Relaxed structures from a DFT study of an O vacancy in a stack of amorphous ZrO2 between TiN(001) electrodes with 5.2 more O per nm²

They can include metastable forms and reference structures, such as a clean host or a free molecule. Learned potentials proposed many of the starting structures, and made any amorphous part.

A periodic cell (N65O115Ti65Zr52), relaxed in r2SCAN:
297
Lattice="10.79 0 0 0 10.79 0 -0.3467 -0.4592 28.3002" pbc="T T T"
Ti 5.846 1.742 0.029
Ti 3.338 3.393 0.041
Ti 5.061 5.899 0.049
N 0.439 7.195 0.043
Ti 6.697 8.318 0.026
N 10.403 0.465 0.083
N 7.933 2.111 0.12
N 1.285 2.978 0.132
N 9.614 4.592 0.142
N 2.945 5.508 0.096
N 7.108 6.268 0.144
Ti 2.498 7.57 0.089
N 8.764 8.765 0.14
N 6.251 10.405 0.083
N 3.76 1.302 0.204
N 5.462 3.785 0.163
N 4.6 7.937 0.22
N 2.124 9.581 0.246
Ti 4.179 9.977 0.164
N 0.87 5.047 2.143
N 8.352 0.052 2.15
Ti 10.43 0.451 2.172
N 1.692 0.886 2.183
Ti 3.738 1.316 2.231
N 5.857 1.709 2.163
Ti 7.965 2.129 2.201
N 10.009 2.533 2.153
Ti 1.259 2.93 2.21
N 3.357 3.384 2.156
Ti 5.472 3.79 2.231
N 7.528 4.195 2.179
Ti 9.598 4.607 2.19
Ti 2.928 5.444 2.222
N 5.027 5.86 2.184
Ti 7.13 6.268 2.235
N 9.181 6.692 2.15
Ti 0.426 7.145 2.194
N 2.518 7.527 2.172
Ti 4.613 7.923 2.249
N 6.695 8.351 2.163
Ti 8.796 8.786 2.186
N 0.039 9.195 2.214
N 4.191 10.014 2.223
Ti 6.294 10.428 2.228
Ti 2.065 9.627 2.258
Ti 8.348 0.05 4.316
N 10.423 0.467 4.301
N 3.778 1.296 4.344
Ti 5.863 1.707 4.298
N 7.934 2.123 4.303
Ti 10.007 2.536 4.314
N 1.289 2.959 4.325
Ti 3.362 3.377 4.313
N 5.444 3.786 4.323
Ti 7.526 4.192 4.336
N 9.594 4.615 4.309
Ti 0.874 5.04 4.317
N 2.946 5.448 4.325
Ti 5.025 5.864 4.312
N 7.107 6.273 4.336
Ti 9.182 6.693 4.285
N 0.455 7.111 4.321
Ti 2.521 7.523 4.322
N 4.614 7.936 4.349
Ti 6.697 8.353 4.28
N 8.761 8.764 4.31
Ti 4.2 10.009 4.296
N 6.275 10.424 4.322
Ti 1.699 0.878 4.373
Ti 0.039 9.184 4.368
N 2.118 9.6 4.362
N 8.341 0.049 6.439
Ti 10.428 0.476 6.42
Ti 7.935 2.121 6.396
Ti 1.29 2.957 6.425
Ti 5.431 3.778 6.409
Ti 9.6 4.62 6.438
Ti 2.945 5.463 6.426
Ti 7.125 6.278 6.435
Ti 0.408 7.087 6.445
Ti 8.722 8.741 6.421
Ti 6.232 10.411 6.432
N 1.716 0.878 6.494
Ti 3.8 1.269 6.462
N 5.862 1.712 6.455
N 10.01 2.537 6.456
N 3.363 3.37 6.482
N 7.516 4.192 6.465
N 0.878 5.029 6.476
N 5.031 5.856 6.465
N 9.167 6.69 6.451
N 2.532 7.521 6.486
Ti 4.657 7.952 6.461
N 6.69 8.344 6.456
N 0.048 9.176 6.477
Ti 2.176 9.596 6.457
N 4.203 10.002 6.455
N 10.395 0.479 8.445
N 9.598 4.582 8.446
N 8.757 8.797 8.448
N 3.824 1.291 8.508
N 7.946 2.111 8.499
N 5.427 3.784 8.486
N 2.96 5.455 8.512
N 7.116 6.229 8.528
N 0.409 7.091 8.536
N 4.623 7.908 8.456
N 6.262 10.45 8.452
Ti 8.337 0.082 8.63
N 1.278 2.945 8.602
Ti 7.547 4.139 8.633
Ti -0.022 9.169 8.611
N 2.17 9.603 8.646
Ti 1.708 0.867 8.652
Ti 3.401 3.381 8.71
Ti 0.847 5.055 8.732
Ti 5.02 5.83 8.736
Ti 2.566 7.51 8.695
Ti 5.823 1.755 8.781
Ti 10 2.522 8.774
Ti 9.076 6.723 9.017
Ti 6.739 8.341 9.049
Ti 4.42 9.94 9.114
O 5.643 9.03 10.448
O 8.148 0.096 10.474
O 1.502 0.867 10.507
O 7.601 3.938 10.51
O 7.839 7.723 10.479
O -0.006 9.293 10.466
O 5.952 1.926 10.617
O 3.307 3.253 10.588
O 0.939 4.879 10.578
O 5.151 5.896 10.575
O 2.676 7.695 10.556
O 9.98 2.531 10.654
O 9.292 5.908 10.66
O 3.846 10.51 10.881
Zr 1.978 9.641 11.128
Zr 1.355 2.876 11.287
Zr 8.007 1.996 11.525
Zr 7.255 5.71 11.523
Zr 9.089 9.429 11.834
Zr 3.871 6.682 12.107
Zr 4.645 2.745 12.247
Zr 10.578 5.736 12.225
Zr 5.378 9.901 12.34
O 9.248 0.538 12.542
O 10.113 7.729 12.453
O 6.165 4.101 12.649
O 7.259 9.081 12.568
O 2.573 1.952 12.713
O 5.994 6.764 12.845
O 3.734 8.638 12.763
O 6.044 0.995 12.917
O 3.641 4.679 12.911
O 1.763 6.678 12.852
O 1.071 9.942 12.894
O 0.828 4.053 12.983
O 8.67 5.284 13.042
O 8.335 2.598 13.509
O 3.955 -0.027 14.027
Zr 2.005 0.631 14.177
Zr 0.323 8.279 14.189
O 9.205 9.277 14.181
O 4.67 2.782 14.301
Zr 2.044 5.23 14.306
O 3.911 6.588 14.288
Zr 5.312 4.971 14.425
Zr 7.319 8.003 14.416
Zr 9.091 0.893 14.526
O 0.07 6.151 14.489
O 5.763 9.179 14.486
O 0.242 1.523 14.6
Zr 8.351 4.227 14.905
O 7.035 6.028 14.985
Zr 3.777 8.695 14.966
Zr 5.384 1.032 15.107
O 1.887 9.433 15.192
O 7.339 0.684 15.747
O 6.612 3.725 15.791
O 2.352 1.461 16.035
O 9.23 2.608 15.991
O 2.104 6.656 15.95
O 0.998 4.184 16.05
O 10.588 8.089 16.132
O 9.86 0.09 16.441
O 4.257 4.851 16.351
O 9.114 5.441 16.463
O 4.601 7.671 16.546
O 4.5 10.245 16.536
Zr 0.486 2.289 16.602
O 7.332 8.155 16.63
Zr 0.236 6.105 16.718
O 4.787 1.951 16.824
Zr 3.381 6.349 17.516
Zr 8.389 0.906 17.604
Zr 5.511 3.65 17.603
Zr 0.153 9.459 17.611
Zr 8.115 6.629 17.831
Zr 5.628 9.015 17.776
O 1.068 0.561 17.947
Zr 3.252 1.001 17.966
O 1.967 8.885 18.34
O 7.212 2.472 18.39
O 1.468 5.962 18.429
O 10.006 7.45 18.369
O 9.851 2.234 18.505
O 6.735 5.244 18.507
O 7.007 10.482 18.548
O 1.975 2.729 18.633
O 4.243 4.993 18.93
O 4.387 7.655 18.983
O 9.643 10.234 19.024
O 9.393 5.146 19.137
O 4.517 10.336 19.114
O 4.532 2.306 19.196
O 7.092 7.782 19.27
Zr 8.418 3.511 19.76
Zr 0.461 1.355 19.851
Zr 0.085 6.402 20.039
Zr 3.05 9.052 20.038
O 2.401 0.442 20.061
Zr 5.995 0.947 20.14
Zr 3.082 3.693 20.142
Zr 5.653 6.27 20.136
Zr 8.22 9.314 20.384
O 7.959 0.677 20.751
O 6.66 2.937 20.87
O 1.328 7.979 20.858
O 9.469 7.697 21.04
O 9.704 2.644 21.091
O 1.913 5.232 21.1
O 6.364 9.46 21.118
O 1.476 2.602 21.238
O 7.303 5.635 21.209
O 4.664 5.135 21.506
O 4.326 7.673 21.505
O 0.15 0.18 21.564
O 10.176 5.295 21.637
O 3.887 2.83 21.72
O 4.971 0.654 21.853
O 3.059 9.788 21.994
Zr 2.874 1.07 22.096
Zr 0.316 8.95 22.397
O 8.915 9.692 22.393
Zr 9.038 1.086 22.465
Zr 3.021 6.33 22.475
Zr 5.818 3.655 22.587
Zr 0.504 3.927 22.578
Zr 8.54 6.244 22.689
Zr 5.082 9.471 22.662
O 7.691 2.437 23.39
O 1.921 7.752 23.466
O 10.327 2.477 23.67
O 9.997 7.648 23.688
O 2.097 1.865 23.83
O 1.673 5.018 23.821
O 6.942 4.994 23.847
O 7.367 7.532 23.774
O 1.115 10.109 23.936
O 4.106 5.661 24.048
O 6.615 10.025 24.034
O 4.91 2.802 24.097
O 9.642 5.01 24.066
O 3.94 -0.163 24.34
O 9.45 0.2 24.364
O 4.639 8.21 24.368
Zr 8.513 9.201 24.552
Zr 8.543 3.441 24.89
Zr 5.808 6.533 24.902
Zr 0.451 1.047 24.975
Zr 2.468 9.013 25.031
Zr 3.769 1.751 25.246
Zr -0.269 6.468 25.479
Zr 2.774 5.186 25.677
Zr 5.638 9.864 25.821
O 9.865 8.347 26.073
O 9.767 2.213 26.239
O 1.962 7.146 26.155
O 1.97 1.192 26.306
O 0.71 4.796 26.342
O 7.753 10.156 26.341
O 5.323 1.044 26.426
O 3.198 3.373 26.393
O 7.221 3.632 26.356
O 4.679 5.672 26.45
O 8.858 5.947 26.389
O 6.314 7.906 26.388
O 0.842 9.967 26.473
O 3.747 9.431 26.585
Ti -0.256 8.859 27.796
Ti 1.425 0.358 27.965
Ti 9.679 2.105 28.118
Ti 7.16 3.718 28.138
Ti 7.977 -0.427 28.158
Ti 0.525 4.561 28.21
Ti 8.811 6.244 28.238

A periodic cell (N65O115Ti65Zr52), relaxed in r2SCAN:
297
Lattice="10.79 0 0 0 10.79 0 -0.3467 -0.4592 28.3002" pbc="T T T"
Ti 5.903 1.674 0.009
Ti 5.102 5.83 0.03
Ti 2.551 7.511 0.043
Ti 6.765 8.24 0.019
N 10.46 0.382 0.076
N 7.991 2.038 0.116
N 1.364 2.905 0.14
N 9.673 4.542 0.122
N 2.996 5.436 0.081
N 7.182 6.206 0.127
N 0.492 7.113 0.077
N 8.838 8.688 0.107
N 6.317 10.344 0.081
N 3.829 1.231 0.227
N 5.516 3.719 0.154
N 4.651 7.867 0.228
N 2.176 9.512 0.242
Ti 4.245 9.915 0.192
N 8.408 -0.017 2.144
N 10.066 2.47 2.133
N 3.414 3.323 2.146
N 0.925 4.984 2.139
N 9.236 6.631 2.147
Ti 10.482 0.371 2.175
N 1.749 0.819 2.186
Ti 3.799 1.255 2.239
N 5.913 1.645 2.163
Ti 8.005 2.063 2.197
Ti 1.335 2.871 2.204
Ti 5.514 3.732 2.223
N 7.581 4.134 2.171
Ti 9.656 4.568 2.183
Ti 2.974 5.381 2.216
N 5.081 5.796 2.176
Ti 7.194 6.21 2.223
Ti 0.476 7.079 2.187
N 2.571 7.462 2.176
Ti 4.663 7.849 2.245
N 6.753 8.285 2.159
Ti 8.855 8.708 2.17
N 0.093 9.126 2.218
N 4.247 9.947 2.234
Ti 6.359 10.361 2.223
Ti 2.117 9.556 2.257
Ti 8.39 -0.012 4.314
N 10.468 0.406 4.298
N 3.826 1.238 4.348
Ti 5.911 1.649 4.296
N 7.979 2.066 4.299
Ti 10.053 2.478 4.29
N 1.34 2.899 4.319
Ti 3.415 3.316 4.318
N 5.489 3.729 4.318
Ti 7.565 4.138 4.329
N 9.641 4.56 4.296
Ti 0.924 4.985 4.309
N 2.994 5.39 4.315
Ti 5.07 5.811 4.307
N 7.152 6.216 4.33
Ti 9.228 6.632 4.309
N 0.502 7.053 4.31
Ti 2.568 7.471 4.331
N 4.659 7.879 4.348
Ti 6.742 8.296 4.276
N 8.806 8.703 4.306
Ti 4.25 9.952 4.296
N 6.322 10.367 4.322
Ti 1.75 0.816 4.366
Ti 0.081 9.124 4.364
N 2.163 9.543 4.362
N 8.377 -0.004 6.436
Ti 10.471 0.416 6.412
Ti 7.963 2.068 6.388
Ti 1.342 2.903 6.416
Ti 5.471 3.73 6.406
Ti 9.641 4.558 6.404
Ti 2.991 5.407 6.414
Ti 7.144 6.241 6.431
Ti 0.463 7.041 6.417
N 6.723 8.295 6.424
Ti 8.746 8.695 6.428
Ti 6.273 10.351 6.447
N 1.754 0.827 6.493
Ti 3.841 1.221 6.463
N 5.902 1.662 6.45
N 10.048 2.485 6.451
N 3.406 3.317 6.481
N 7.552 4.147 6.459
N 0.924 4.976 6.458
N 5.069 5.809 6.466
N 9.205 6.634 6.469
N 2.572 7.474 6.48
Ti 4.699 7.906 6.474
N 0.081 9.122 6.479
Ti 2.209 9.556 6.454
N 4.24 9.954 6.463
N 10.427 0.422 8.432
N 9.641 4.537 8.42
N 3.86 1.251 8.513
N 7.979 2.075 8.5
N 5.461 3.747 8.493
N 2.994 5.409 8.503
N 0.473 7.043 8.502
N 4.642 7.862 8.455
N 8.771 8.717 8.479
N 6.303 10.414 8.462
Ti 8.372 0.031 8.613
N 1.314 2.904 8.591
Ti 7.552 4.113 8.632
N 7.135 6.201 8.572
Ti -0.004 9.104 8.625
N 2.188 9.568 8.649
Ti 1.712 0.812 8.68
Ti 10.027 2.504 8.688
Ti 3.444 3.318 8.702
Ti 0.925 5.006 8.718
Ti 5.038 5.809 8.724
Ti 2.574 7.476 8.659
Ti 5.881 1.71 8.803
Ti 9.222 6.571 8.797
Ti 4.401 9.947 9.105
Ti 6.773 8.294 9.191
O 8.246 0.103 10.453
O 1.443 0.842 10.51
O 7.641 3.983 10.505
O 2.613 7.644 10.543
O 5.51 9.088 10.46
O -0.019 9.194 10.485
O 6.035 1.9 10.622
O 9.998 2.546 10.61
O 3.304 3.226 10.585
O 0.92 4.893 10.56
O 5.119 5.941 10.578
O 9.299 6.074 10.557
O 7.604 7.793 10.692
O 3.756 10.576 10.863
Zr 1.959 9.591 11.176
Zr 1.319 2.88 11.264
Zr 8.112 2.039 11.438
Zr 7.201 5.794 11.44
Zr 9.132 9.521 11.882
Zr 3.794 6.755 12.073
Zr 10.499 5.776 12.194
Zr 4.617 2.85 12.254
Zr 5.228 10.032 12.335
O 9.264 0.623 12.56
O 6.071 4.218 12.609
O 9.867 7.718 12.616
O 7.196 9.409 12.571
O 2.423 2.001 12.74
O 3.565 8.717 12.685
O 3.532 4.822 12.855
O 1.589 6.748 12.907
O 5.979 6.828 12.876
O 0.897 9.901 12.872
O 5.769 1.142 12.976
O 0.714 4.089 12.952
O 8.577 5.3 12.964
O 8.248 2.636 13.463
O 3.76 0.017 13.98
Zr 1.81 0.621 14.126
O 9.129 9.403 14.24
O 4.49 2.997 14.293
Zr 1.941 5.228 14.282
O 3.842 6.734 14.267
Zr 0.181 8.202 14.322
Zr 7.244 8.214 14.299
Zr 5.301 5.179 14.363
O 5.584 9.239 14.417
O -0.109 6.052 14.525
Zr 8.904 0.916 14.55
O 0.064 1.471 14.652
Zr 8.359 4.27 14.84
Zr 3.636 8.753 14.952
Zr 5.134 1.225 15.076
O 6.999 6.325 15.175
O 1.731 9.389 15.171
O 6.583 3.874 15.646
O 7.082 0.83 15.736
O 1.948 6.565 15.922
O 2.221 1.441 15.986
O 9.077 2.646 15.999
O 0.872 4.098 16.037
O 4.331 5.036 16.227
O 10.391 7.969 16.278
O 7.267 8.603 16.412
O 4.286 10.505 16.406
O 9.566 0.161 16.508
O 8.919 5.412 16.517
Zr 0.367 2.171 16.651
O 4.357 7.912 16.718
Zr 0.091 5.856 16.761
O 4.67 2.165 16.86
Zr 7.735 6.865 17.385
Zr 5.538 3.803 17.49
Zr 3.286 6.285 17.5
Zr 5.628 9.423 17.549
Zr 8.153 1.172 17.619
Zr 10.433 9.456 17.736
O 0.904 0.336 17.891
Zr 3.115 0.926 17.906
O 6.512 5.632 18.445
O 1.39 6.048 18.373
O 6.558 0.262 18.504
O 9.812 2.179 18.508
O 1.767 2.579 18.511
O 7.232 2.914 18.528
O 9.321 7.581 18.528
O 4.04 4.66 18.702
O 9.85 5.044 18.9
O 6.622 8.185 18.917
O 1.116 8.623 18.903
O 4.186 10.023 18.917
O 9.065 10.327 19.035
O 3.881 7.308 19.199
O 4.236 1.975 19.263
Zr 0.597 1.477 19.797
Zr 8.723 3.72 19.785
Zr 0.04 6.687 19.857
O 2.224 0.235 19.994
Zr 2.792 8.953 20.008
Zr 5.584 6.626 20.157
Zr 5.73 1.027 20.358
Zr 3.484 3.642 20.362
Zr 8.097 9.034 20.409
O 9.949 8.242 20.918
O 10.012 2.718 21.091
O 6.352 9.919 21.101
O 5.182 2.913 21.207
O 7.329 7.215 21.18
O 1.553 7.443 21.179
O 7.464 1.712 21.35
O 1.862 2.477 21.276
O 7.653 4.569 21.321
O 2.023 4.914 21.294
O 4.507 5.332 21.307
O 10.167 5.535 21.491
O 4.465 7.858 21.617
O 0.234 0.285 21.668
O 4.379 0.521 21.843
O 2.567 9.481 21.991
Zr 2.351 0.704 22.289
O 8.71 9.912 22.309
Zr 2.967 6.354 22.403
Zr 0.472 8.872 22.4
Zr 9.162 1.168 22.53
Zr 0.482 4.081 22.459
Zr 8.366 6.169 22.648
Zr 6.489 3.346 22.699
Zr 5.053 9.543 22.702
O 9.908 7.682 23.529
O -0.242 2.524 23.696
O 8.018 2.508 23.785
O 6.916 5.097 23.768
O 1.709 7.762 23.799
O 2.237 1.972 23.915
O 9.744 5.02 23.915
O 1.569 5.205 23.86
O 7.405 7.517 23.935
O 1.28 10.333 23.889
O 5.045 2.849 23.979
O 6.601 10.039 24.018
O 4.033 5.747 24.051
O 3.916 -0.203 24.329
O 9.612 0.173 24.351
O 4.672 8.25 24.402
Zr 8.538 9.227 24.445
Zr 5.771 6.537 24.875
Zr 0.541 1.138 25.045
Zr 3.913 1.798 25.133
Zr 2.454 9.118 25.136
Zr -0.042 6.496 25.18
Zr 8.94 3.612 25.259
Zr 2.818 5.158 25.661
Zr 5.68 9.792 25.839
O 9.977 8.216 25.997
O 2.132 1.075 26.332
O 9.929 2.163 26.325
O 0.729 4.727 26.293
O 9.066 5.749 26.258
O 2.04 7.065 26.271
O 7.817 10.067 26.305
O 5.371 0.99 26.412
O 3.268 3.32 26.361
O 7.296 3.633 26.37
O 4.728 5.598 26.444
O 6.303 7.845 26.429
O 0.888 9.9 26.446
O 3.812 9.383 26.624
Ti -0.219 8.757 27.755
Ti 1.505 0.282 27.969
Ti 7.207 3.66 28.15
Ti 8.905 6.153 28.085
Ti 8.043 10.297 28.126
Ti 0.593 4.517 28.168
Ti 9.751 2.014 28.275
Ti 3.046 2.842 28.292

A periodic cell (N65O115Ti65Zr52), relaxed in r2SCAN:
297
Lattice="10.79 0 0 0 10.79 0 -0.3467 -0.4592 28.3002" pbc="T T T"
Ti 3.328 3.437 0.024
N 0.409 7.2 0.027
Ti 4.133 10.024 0.031
N 6.203 10.456 0.043
N 7.868 2.163 0.102
N 1.252 2.997 0.117
N 5.424 3.826 0.143
N 9.571 4.639 0.136
N 2.913 5.547 0.08
Ti 5.021 5.943 0.07
N 7.072 6.319 0.141
N 8.726 8.825 0.132
N 2.061 9.649 0.147
N 10.246 0.551 0.225
N 3.735 1.357 0.154
N 4.548 7.987 0.171
N 5.807 1.751 2.132
N 3.317 3.427 2.144
N 0.832 5.085 2.127
N 9.143 6.74 2.141
N 2.474 7.576 2.145
N 6.644 8.398 2.143
N 8.282 0.094 2.162
Ti 10.371 0.495 2.19
N 1.649 0.93 2.164
Ti 3.706 1.341 2.193
Ti 7.894 2.18 2.204
N 9.959 2.587 2.163
Ti 1.229 2.974 2.206
Ti 5.427 3.822 2.216
N 7.482 4.242 2.171
Ti 9.552 4.659 2.182
Ti 2.885 5.505 2.203
N 4.983 5.909 2.173
Ti 7.085 6.31 2.22
Ti 0.401 7.187 2.165
Ti 4.547 7.992 2.212
Ti 8.745 8.826 2.179
N -0.005 9.237 2.179
Ti 2.032 9.667 2.199
N 4.138 10.06 2.152
Ti 6.229 10.474 2.201
Ti 8.297 0.085 4.31
N 10.376 0.508 4.308
N 3.733 1.335 4.319
Ti 5.813 1.746 4.277
N 7.886 2.164 4.296
Ti 9.964 2.577 4.309
N 1.247 2.999 4.316
Ti 3.319 3.418 4.3
N 5.399 3.828 4.309
Ti 7.479 4.239 4.328
N 9.551 4.658 4.299
Ti 0.835 5.079 4.3
N 2.903 5.491 4.308
Ti 4.978 5.911 4.285
N 7.061 6.317 4.321
Ti 9.139 6.739 4.273
N 0.414 7.152 4.297
Ti 2.478 7.566 4.317
N 4.566 7.98 4.321
Ti 6.647 8.394 4.264
N 8.715 8.805 4.298
N 2.075 9.64 4.325
Ti 4.152 10.047 4.265
N 6.224 10.464 4.301
Ti 1.658 0.921 4.358
Ti -0.001 9.227 4.354
N 8.296 0.086 6.431
Ti 10.384 0.509 6.413
N 5.817 1.751 6.436
Ti 7.89 2.16 6.384
Ti 1.249 2.994 6.414
Ti 5.385 3.815 6.395
Ti 9.559 4.666 6.426
Ti 2.901 5.501 6.412
N 4.985 5.895 6.449
Ti 7.081 6.311 6.419
N 9.123 6.728 6.437
Ti 0.367 7.122 6.426
Ti 4.613 7.991 6.442
N 6.645 8.383 6.444
Ti 8.677 8.776 6.408
Ti 2.133 9.634 6.436
N 4.16 10.04 6.434
Ti 6.191 10.454 6.419
N 1.673 0.914 6.482
Ti 3.758 1.305 6.451
N 9.967 2.575 6.456
N 3.32 3.406 6.47
N 7.473 4.23 6.452
N 0.837 5.067 6.464
N 2.49 7.56 6.472
N 0.006 9.212 6.465
N 10.357 0.506 8.445
N 9.556 4.628 8.439
N 4.578 7.945 8.438
N 8.713 8.827 8.444
N 6.226 10.496 8.44
N 3.785 1.324 8.49
N 7.903 2.147 8.483
N 5.384 3.824 8.478
N 2.92 5.487 8.502
N 7.067 6.252 8.501
N 0.365 7.122 8.517
Ti 8.3 0.119 8.632
N 1.237 2.978 8.601
Ti 7.504 4.178 8.608
Ti -0.064 9.195 8.582
N 2.131 9.632 8.635
Ti 1.658 0.889 8.65
Ti 9.96 2.561 8.739
Ti 3.358 3.417 8.69
Ti 0.803 5.096 8.733
Ti 4.976 5.867 8.733
Ti 2.522 7.543 8.659
Ti 5.791 1.793 8.777
Ti 9.03 6.756 9.009
Ti 6.691 8.368 9.021
Ti 4.372 9.984 9.08
O 7.755 7.697 10.445
O 5.605 9.073 10.418
O 8.165 0.159 10.483
O 1.451 0.881 10.504
O 7.582 3.979 10.498
O 2.607 7.691 10.548
O -0.031 9.258 10.469
O 5.931 1.973 10.602
O 9.945 2.578 10.639
O 3.268 3.288 10.581
O 0.91 4.92 10.581
O 5.118 5.971 10.584
O 9.285 5.964 10.669
O 3.8 10.549 10.847
Zr 1.955 9.636 11.126
Zr 1.307 2.902 11.26
Zr 8.015 2.054 11.525
Zr 7.241 5.748 11.495
Zr 9.177 9.517 11.861
Zr 3.799 6.725 12.093
Zr 4.619 2.833 12.222
Zr 10.543 5.748 12.245
Zr 5.351 9.975 12.277
O 7.29 9.2 12.485
O 9.298 0.604 12.554
O 6.135 4.159 12.623
O 9.979 7.722 12.603
O 2.486 1.991 12.717
O 3.701 8.677 12.696
O 5.985 1.076 12.89
O 3.609 4.761 12.905
O 1.69 6.714 12.912
O 6.038 6.764 12.922
O 1.006 9.909 12.886
O 0.78 4.058 12.979
O 8.629 5.276 13.037
O 8.351 2.607 13.526
O 3.887 0.015 13.942
Zr 1.947 0.62 14.113
O 4.614 2.894 14.265
Zr 2.014 5.221 14.329
O 3.888 6.668 14.295
Zr 7.317 8.117 14.291
Zr 0.268 8.195 14.319
O 5.718 9.243 14.341
O 9.205 9.378 14.255
Zr 5.356 5.085 14.414
O 0.027 6.05 14.547
Zr 9.056 0.852 14.552
O 0.192 1.381 14.745
Zr 8.418 4.253 14.902
Zr 3.775 8.755 14.919
Zr 5.323 1.124 15.024
O 7.128 6.209 15.162
O 1.846 9.35 15.19
O 7.271 0.813 15.663
O 6.662 3.802 15.709
O 2.366 1.4 15.995
O 9.217 2.592 16.038
O 2.068 6.467 16.038
O 0.954 4.031 16.119
O 4.397 4.964 16.343
O 10.533 7.902 16.285
O 7.284 8.486 16.391
O 4.508 10.379 16.396
O 9.093 5.366 16.547
O 4.503 7.809 16.594
O 9.717 0.07 16.71
Zr 0.484 2.097 16.727
O 4.814 2.097 16.739
Zr 0.251 5.802 16.876
Zr 7.965 6.857 17.391
Zr 8.238 1.26 17.503
Zr 5.609 3.725 17.613
Zr 3.442 6.313 17.589
Zr 5.658 9.102 17.71
Zr 0.148 9.309 17.747
Zr 3.352 0.949 17.815
O 1.177 0.362 17.945
O 6.633 5.631 18.332
O 6.871 0.127 18.476
O 7.44 2.956 18.511
O 1.564 5.892 18.494
O 10.01 2.061 18.582
O 2.196 2.566 18.599
O 9.603 7.581 18.563
O 1.885 8.66 18.561
O 4.261 4.814 18.934
O 4.454 10.196 18.929
O 9.964 4.824 18.951
O 7.064 8.128 18.955
O 4.755 2.209 19.1
O 4.459 7.518 19.07
O 10.031 10.011 19.512
Zr 0.522 0.938 19.96
Zr 8.843 3.503 19.979
O 2.523 0.166 20.112
Zr 5.729 0.701 20.231
Zr 3.293 3.301 20.183
Zr 0.37 5.899 20.204
Zr 5.774 6.151 20.204
Zr 3.152 8.89 20.176
Zr 8.627 8.658 20.258
O 7.525 4.817 21.047
O 1.633 7.454 21.01
O 9.561 1.829 21.102
O 2.023 4.865 21.104
O 7.255 10.189 21.084
O 1.614 2.34 21.201
O 9.782 7.164 21.185
O 6.912 1.997 21.288
O 4.769 4.742 21.448
O 7.099 7.388 21.383
O 4.238 1.988 21.539
O 10.185 4.549 21.537
O 4.752 10.151 21.458
O 4.485 7.4 21.555
O 0.659 -0.056 21.787
Zr 2.784 0.555 22.216
O 2.642 9.289 22.27
O 9.218 9.438 22.269
Zr 8.405 0.741 22.401
Zr 3.004 6.176 22.392
Zr 0.543 8.735 22.447
Zr 5.984 8.833 22.427
Zr 6.004 3.409 22.596
Zr 8.52 6.095 22.645
Zr 0.8 3.479 22.707
O 7.667 2.379 23.628
O 1.88 7.356 23.638
O 1.992 1.8 23.74
O 6.902 5.032 23.689
O 1.947 4.711 23.769
O 10.026 7.546 23.761
O 6.864 10.127 23.816
O 10.337 2.55 23.897
O 7.446 7.533 23.874
O 4.764 2.99 24.024
O 3.876 -0.027 24.135
O 9.594 5.074 24.114
O 4.146 5.89 24.079
O 9.383 0.182 24.195
O 4.928 8.342 24.198
O 1.091 9.826 24.224
Zr 8.745 9.107 24.566
Zr 2.838 8.911 24.65
Zr 5.877 6.454 24.95
Zr 0.369 0.929 24.992
Zr 8.682 3.417 24.992
Zr 3.707 1.773 25.182
Zr -0.266 6.479 25.523
Zr 2.822 5.197 25.648
Zr 5.753 9.916 25.663
O 9.931 8.356 26.121
O 1.994 1.122 26.241
O 2.063 7.112 26.236
O 5.297 1.054 26.313
O 9.711 2.138 26.317
O 7.204 3.737 26.336
O 0.703 4.79 26.305
O 7.763 10.145 26.295
O 3.156 3.364 26.388
O 8.807 6.021 26.402
O 6.256 7.95 26.375
O 3.804 9.441 26.401
O 4.719 5.616 26.451
O 0.322 10.348 26.624
Ti -0.342 8.987 27.866
Ti 1.341 0.496 27.968
Ti 7.113 3.771 28.111
Ti 7.903 -0.379 28.157
Ti 9.593 2.126 28.197
Ti 0.501 4.581 28.191
Ti 8.777 6.286 28.238
Ti 2.112 7.144 28.243
Ti 5.452 1.317 28.281
Ti 6.303 7.912 28.297
